Relaxed crystal structures

LaPt2Ge2 (P21/c), relaxed in r2SCAN:
{"group": "P2_1/c", "cell": {"a": 9.844, "b": 4.462, "c": 8.888, "beta": 90.95}, "sites": [["La", "4e", 0.2436, 0.2444, 0.1282], ["Pt", "4e", 0.1223, 0.7432, 0.3774], ["Pt", "4e", 0.4997, 0.6825, 0.1407], ["Ge", "4e", 0.0001, 0.7417, 0.1254], ["Ge", "4e", 0.3788, 0.6979, 0.3898]]}

YPt2Si2 (P4/nmm), relaxed in PBEsol:
{"group": "P4/nmm", "origin": 2, "cell": {"a": 4.146, "c": 9.822}, "sites": [["Y", "2c", 0.25, 0.25, 0.7467], ["Pt", "2a", 0.75, 0.25, 0], ["Pt", "2c", 0.25, 0.25, 0.3756], ["Si", "2b", 0.75, 0.25, 0.5], ["Si", "2c", 0.25, 0.25, 0.1345]]}

ScPt2Si2 (P4/nmm), relaxed in r2SCAN:
{"group": "P4/nmm", "origin": 2, "cell": {"a": 3.914, "c": 10.541}, "sites": [["Sc", "2c", 0.25, 0.25, 0.7649], ["Pt", "2a", 0.75, 0.25, 0], ["Pt", "2c", 0.25, 0.25, 0.364], ["Si", "2b", 0.75, 0.25, 0.5], ["Si", "2c", 0.25, 0.25, 0.1431]]}

ScPt2Si2 (Pbcm), relaxed in r2SCAN:
{"group": "Pbcm", "cell": {"a": 7.886, "b": 7.274, "c": 5.391}, "sites": [["Sc", "4d", 0.2551, 0.4139, 0.25], ["Pt", "4d", 0.0738, 0.0606, 0.25], ["Pt", "4c", 0.5641, 0.25, 0], ["Si", "4c", 0.8842, 0.25, 0], ["Si", "4d", 0.3797, 0.0379, 0.25]]}

CePt2Si2 (P4/nmm), relaxed in r2SCAN:
{"group": "P4/nmm", "origin": 2, "cell": {"a": 4.271, "c": 9.774}, "sites": [["Ce", "2c", 0.25, 0.25, 0.7438], ["Pt", "2a", 0.75, 0.25, 0], ["Pt", "2c", 0.25, 0.25, 0.3792], ["Si", "2b", 0.75, 0.25, 0.5], ["Si", "2c", 0.25, 0.25, 0.1305]]}

CePt2Si2 (P4/nmm), relaxed in PBEsol:
{"group": "P4/nmm", "origin": 2, "cell": {"a": 4.206, "c": 9.756}, "sites": [["Ce", "2c", 0.25, 0.25, 0.7466], ["Pt", "2a", 0.75, 0.25, 0], ["Pt", "2c", 0.25, 0.25, 0.3784], ["Si", "2b", 0.75, 0.25, 0.5], ["Si", "2c", 0.25, 0.25, 0.1333]]}
